Relaxed structures from a DFT study of SiBr2Cl adsorbed on Si-terminated C54-TiSi2(111)

They can include metastable forms and reference structures, such as a clean host or a free molecule. Learned potentials proposed many of the starting structures, and made any amorphous part.

A slab (Br2ClSi49Ti24), relaxed in rev-vdW-DF2 with the first 30 atoms held:
76
Lattice="11.8869 0 0 -3.2621 11.4608 0 0 0 22.5" pbc="T T F"
Si 0.07 2.651 6
Si 6.014 2.651 6
Si 2.945 6.471 6
Si 8.889 6.471 6
Si -0.123 10.292 6
Si 5.82 10.292 6
Si 3.042 1.896 6.934
Si 8.986 1.896 6.934
Si -0.026 5.716 6.934
Si 5.917 5.716 6.934
Si 2.849 9.536 6.934
Si 8.792 9.536 6.934
Ti 5.072 0.384 7.256
Ti 11.016 0.384 7.256
Ti 2.004 4.204 7.256
Ti 7.947 4.204 7.256
Ti -1.065 8.024 7.256
Ti 4.879 8.024 7.256
Ti -0.968 3.448 8.19
Ti 4.975 3.448 8.19
Ti 1.907 7.269 8.19
Ti 7.85 7.269 8.19
Ti -1.162 11.089 8.19
Ti 4.782 11.089 8.19
Si 1.062 1.936 8.512
Si 7.005 1.936 8.512
Si 3.937 5.757 8.512
Si 9.88 5.757 8.512
Si 0.868 9.577 8.512
Si 6.812 9.577 8.512
Si 9.926 1.224 9.44
Si 4 1.213 9.456
Si 0.926 5.031 9.457
Si 6.869 5.032 9.459
Si 3.795 8.844 9.457
Si -2.139 8.851 9.459
Si 2.92 3.452 9.734
Si 8.865 3.462 9.733
Si -0.145 7.276 9.738
Si 5.79 7.271 9.731
Si 2.732 11.096 9.735
Si 8.665 11.094 9.734
Si -0.06 2.703 10.543
Si 5.891 2.704 10.54
Si 2.815 6.516 10.543
Si 8.772 6.513 10.541
Si -0.229 10.346 10.53
Si 5.7 10.354 10.527
Ti 1.997 1.184 11.121
Ti 7.933 1.189 11.132
Ti -1.079 5.004 11.124
Ti 4.865 5.005 11.126
Ti 1.8 8.826 11.142
Ti 7.735 8.81 11.103
Ti 10.879 0.434 11.945
Ti 4.929 0.453 11.893
Ti 1.854 4.263 11.897
Ti 7.808 4.266 11.901
Ti -1.203 8.089 11.902
Ti 4.73 8.083 11.902
Si 9.783 2.76 12.244
Si 3.808 2.751 12.271
Si 0.743 6.564 12.266
Si 6.687 6.568 12.254
Si -2.347 10.373 12.252
Si 3.626 10.399 12.261
Si 0.255 2.552 12.924
Si 6.149 2.604 12.9
Si 3.077 6.422 12.905
Si 9.014 6.452 12.904
Si 5.952 10.217 12.872
Si -0.021 10.273 12.894
Si 11.171 0.1 14.494
Cl 8.112 9.663 15.405
Br 1.099 1.221 15.482
Br 9.452 1.049 15.689

A slab (Br2ClSi49Ti24), relaxed in rev-vdW-DF2 with the first 30 atoms held:
76
Lattice="11.8869 0 0 -3.2621 11.4608 0 0 0 22.5" pbc="T T F"
Si 0.07 2.651 6
Si 6.014 2.651 6
Si 2.945 6.471 6
Si 8.889 6.471 6
Si -0.123 10.292 6
Si 5.82 10.292 6
Si 3.042 1.896 6.934
Si 8.986 1.896 6.934
Si -0.026 5.716 6.934
Si 5.917 5.716 6.934
Si 2.849 9.536 6.934
Si 8.792 9.536 6.934
Ti 5.072 0.384 7.256
Ti 11.016 0.384 7.256
Ti 2.004 4.204 7.256
Ti 7.947 4.204 7.256
Ti -1.065 8.024 7.256
Ti 4.879 8.024 7.256
Ti -0.968 3.448 8.19
Ti 4.975 3.448 8.19
Ti 1.907 7.269 8.19
Ti 7.85 7.269 8.19
Ti -1.162 11.089 8.19
Ti 4.782 11.089 8.19
Si 1.062 1.936 8.512
Si 7.005 1.936 8.512
Si 3.937 5.757 8.512
Si 9.88 5.757 8.512
Si 0.868 9.577 8.512
Si 6.812 9.577 8.512
Si 9.925 1.224 9.439
Si 4 1.212 9.456
Si 0.927 5.03 9.458
Si 6.868 5.031 9.458
Si 3.796 8.844 9.456
Si -2.139 8.851 9.458
Si 2.921 3.451 9.735
Si 8.864 3.463 9.733
Si -0.144 7.275 9.739
Si 5.79 7.271 9.73
Si 2.733 11.095 9.734
Si 8.665 11.093 9.734
Si -0.057 2.699 10.541
Si 5.89 2.704 10.54
Si 2.816 6.516 10.543
Si 8.773 6.512 10.541
Si -0.228 10.343 10.53
Si 5.699 10.358 10.535
Ti 1.999 1.181 11.121
Ti 7.931 1.191 11.128
Ti -1.077 5.003 11.127
Ti 4.865 5.004 11.127
Ti 1.803 8.827 11.144
Ti 7.736 8.811 11.1
Ti 4.935 0.449 11.895
Ti 10.874 0.433 11.943
Ti 1.856 4.262 11.898
Ti 7.805 4.267 11.901
Ti -1.202 8.089 11.902
Ti 4.731 8.08 11.902
Si 9.773 2.76 12.238
Si 3.808 2.747 12.272
Si 0.744 6.564 12.266
Si 6.689 6.568 12.251
Si -2.352 10.371 12.257
Si 3.644 10.399 12.257
Si 0.244 2.56 12.914
Si 6.149 2.603 12.899
Si 3.078 6.42 12.906
Si 9.014 6.452 12.904
Si 5.979 10.19 12.887
Si -0.025 10.278 12.893
Si 11.171 0.13 14.497
Br 1.162 1.103 15.494
Br 7.962 9.503 15.473
Cl 9.642 1.095 15.595

A slab (Br2ClSi49Ti24), relaxed in rev-vdW-DF2 with the first 30 atoms held:
76
Lattice="11.8869 0 0 -3.2621 11.4608 0 0 0 22.5" pbc="T T F"
Si 0.07 2.651 6
Si 6.014 2.651 6
Si 2.945 6.471 6
Si 8.889 6.471 6
Si -0.123 10.292 6
Si 5.82 10.292 6
Si 3.042 1.896 6.934
Si 8.986 1.896 6.934
Si -0.026 5.716 6.934
Si 5.917 5.716 6.934
Si 2.849 9.536 6.934
Si 8.792 9.536 6.934
Ti 5.072 0.384 7.256
Ti 11.016 0.384 7.256
Ti 2.004 4.204 7.256
Ti 7.947 4.204 7.256
Ti -1.065 8.024 7.256
Ti 4.879 8.024 7.256
Ti -0.968 3.448 8.19
Ti 4.975 3.448 8.19
Ti 1.907 7.269 8.19
Ti 7.85 7.269 8.19
Ti -1.162 11.089 8.19
Ti 4.782 11.089 8.19
Si 1.062 1.936 8.512
Si 7.005 1.936 8.512
Si 3.937 5.757 8.512
Si 9.88 5.757 8.512
Si 0.868 9.577 8.512
Si 6.812 9.577 8.512
Si -2.156 8.865 9.441
Si 3.996 1.209 9.459
Si 9.936 1.211 9.457
Si 0.93 5.031 9.459
Si 6.864 5.024 9.456
Si 3.805 8.852 9.456
Si 2.924 3.454 9.739
Si 8.858 3.45 9.729
Si -0.156 7.274 9.735
Si 5.8 7.275 9.733
Si 2.728 11.092 9.735
Si 8.671 11.103 9.735
Si -0.046 2.69 10.541
Si 5.884 2.696 10.543
Si 2.841 6.523 10.528
Si 8.766 6.537 10.537
Si -0.246 10.335 10.532
Si 5.696 10.345 10.54
Ti 1.991 1.178 11.133
Ti 7.933 1.185 11.126
Ti -1.083 4.991 11.099
Ti 4.872 5.007 11.144
Ti 1.807 8.821 11.123
Ti 7.735 8.831 11.123
Ti 4.93 0.445 11.897
Ti 10.864 0.452 11.9
Ti 1.866 4.268 11.902
Ti 7.798 4.263 11.899
Ti 4.742 8.09 11.895
Ti -1.206 8.075 11.95
Si -2.335 10.398 12.245
Si 3.812 2.745 12.266
Si 9.753 2.752 12.253
Si 0.717 6.552 12.254
Si 6.718 6.581 12.257
Si 3.614 10.388 12.274
Si 0.191 2.636 12.904
Si 6.147 2.605 12.905
Si 9.053 6.369 12.897
Si 3.046 6.454 12.891
Si 0.013 10.24 12.891
Si 5.956 10.243 12.9
Si -0.853 7.746 14.503
Br -1.024 5.636 15.443
Cl 0.924 8.44 15.449
Br -2.456 8.909 15.675

A slab (Br2ClSi49Ti24), relaxed in rev-vdW-DF2 with the first 30 atoms held:
76
Lattice="11.8869 0 0 -3.2621 11.4608 0 0 0 22.5" pbc="T T F"
Si 0.07 2.651 6
Si 6.014 2.651 6
Si 2.945 6.471 6
Si 8.889 6.471 6
Si -0.123 10.292 6
Si 5.82 10.292 6
Si 3.042 1.896 6.934
Si 8.986 1.896 6.934
Si -0.026 5.716 6.934
Si 5.917 5.716 6.934
Si 2.849 9.536 6.934
Si 8.792 9.536 6.934
Ti 5.072 0.384 7.256
Ti 11.016 0.384 7.256
Ti 2.004 4.204 7.256
Ti 7.947 4.204 7.256
Ti -1.065 8.024 7.256
Ti 4.879 8.024 7.256
Ti -0.968 3.448 8.19
Ti 4.975 3.448 8.19
Ti 1.907 7.269 8.19
Ti 7.85 7.269 8.19
Ti -1.162 11.089 8.19
Ti 4.782 11.089 8.19
Si 1.062 1.936 8.512
Si 7.005 1.936 8.512
Si 3.937 5.757 8.512
Si 9.88 5.757 8.512
Si 0.868 9.577 8.512
Si 6.812 9.577 8.512
Si 6.858 5.045 9.44
Si 3.989 1.204 9.456
Si 9.941 1.211 9.459
Si 0.931 5.033 9.456
Si -2.142 8.851 9.458
Si 3.8 8.852 9.459
Si 2.926 3.455 9.735
Si 8.858 3.454 9.734
Si -0.148 7.272 9.734
Si 5.796 7.283 9.733
Si 2.721 11.091 9.731
Si 8.674 11.096 9.738
Si -0.036 2.705 10.53
Si 5.894 2.713 10.528
Si 2.823 6.524 10.54
Si 8.759 6.523 10.542
Si -0.253 10.336 10.543
Si 5.703 10.333 10.541
Ti 1.994 1.186 11.142
Ti 7.929 1.17 11.102
Ti -1.071 5.003 11.121
Ti 4.865 5.009 11.132
Ti 1.797 8.825 11.126
Ti 7.74 8.825 11.126
Ti 4.924 0.442 11.902
Ti 10.877 0.449 11.902
Ti 1.861 4.273 11.893
Ti 7.81 4.254 11.946
Ti -1.214 8.084 11.897
Ti 4.739 8.087 11.901
Si 6.711 6.58 12.243
Si 9.733 2.732 12.252
Si 3.821 2.758 12.26
Si 0.739 6.571 12.271
Si -2.325 10.385 12.266
Si 3.619 10.388 12.254
Si 0.172 2.634 12.893
Si 6.147 2.575 12.873
Si 3.08 6.424 12.9
Si 9.069 6.376 12.921
Si 0.009 10.242 12.905
Si 5.945 10.272 12.904
Si 8.11 3.92 14.495
Cl 8.293 2.017 15.401
Br 9.935 5.018 15.484
Br 6.397 4.879 15.691

A slab (Br2ClSi49Ti24), relaxed in rev-vdW-DF2 with the first 30 atoms held:
76
Lattice="11.8869 0 0 -3.2621 11.4608 0 0 0 22.5" pbc="T T F"
Si 0.07 2.651 6
Si 6.014 2.651 6
Si 2.945 6.471 6
Si 8.889 6.471 6
Si -0.123 10.292 6
Si 5.82 10.292 6
Si 3.042 1.896 6.934
Si 8.986 1.896 6.934
Si -0.026 5.716 6.934
Si 5.917 5.716 6.934
Si 2.849 9.536 6.934
Si 8.792 9.536 6.934
Ti 5.072 0.384 7.256
Ti 11.016 0.384 7.256
Ti 2.004 4.204 7.256
Ti 7.947 4.204 7.256
Ti -1.065 8.024 7.256
Ti 4.879 8.024 7.256
Ti -0.968 3.448 8.19
Ti 4.975 3.448 8.19
Ti 1.907 7.269 8.19
Ti 7.85 7.269 8.19
Ti -1.162 11.089 8.19
Ti 4.782 11.089 8.19
Si 1.062 1.936 8.512
Si 7.005 1.936 8.512
Si 3.937 5.757 8.512
Si 9.88 5.757 8.512
Si 0.868 9.577 8.512
Si 6.812 9.577 8.512
Si -2.155 8.865 9.439
Si 3.995 1.21 9.458
Si 9.937 1.211 9.458
Si 0.93 5.031 9.458
Si 6.865 5.024 9.456
Si 3.806 8.852 9.456
Si 2.924 3.455 9.738
Si 8.858 3.451 9.73
Si -0.153 7.273 9.735
Si 5.801 7.275 9.734
Si 2.727 11.092 9.734
Si 8.67 11.104 9.732
Si -0.046 2.692 10.541
Si 5.884 2.696 10.543
Si 2.839 6.524 10.53
Si 8.768 6.538 10.533
Si -0.252 10.341 10.542
Si 5.696 10.344 10.539
Ti 1.991 1.183 11.125
Ti 7.934 1.185 11.126
Ti -1.083 4.991 11.101
Ti 4.87 5.007 11.144
Ti 1.804 8.822 11.122
Ti 7.737 8.832 11.128
Ti 4.923 0.442 11.898
Ti 10.874 0.446 11.901
Ti 1.866 4.268 11.902
Ti 7.799 4.26 11.902
Ti -1.206 8.074 11.944
Ti 4.741 8.091 11.894
Si -2.304 10.401 12.238
Si 3.812 2.744 12.266
Si 9.757 2.747 12.252
Si 0.717 6.551 12.259
Si 6.71 6.579 12.257
Si 3.615 10.389 12.271
Si 0.196 2.632 12.904
Si 6.146 2.6 12.906
Si 9.043 6.371 12.884
Si 3.044 6.456 12.892
Si 0.054 10.196 12.918
Si 5.956 10.245 12.899
Si -0.93 7.772 14.497
Br -0.849 5.695 15.488
Br 0.933 8.78 15.498
Cl -2.469 8.729 15.589
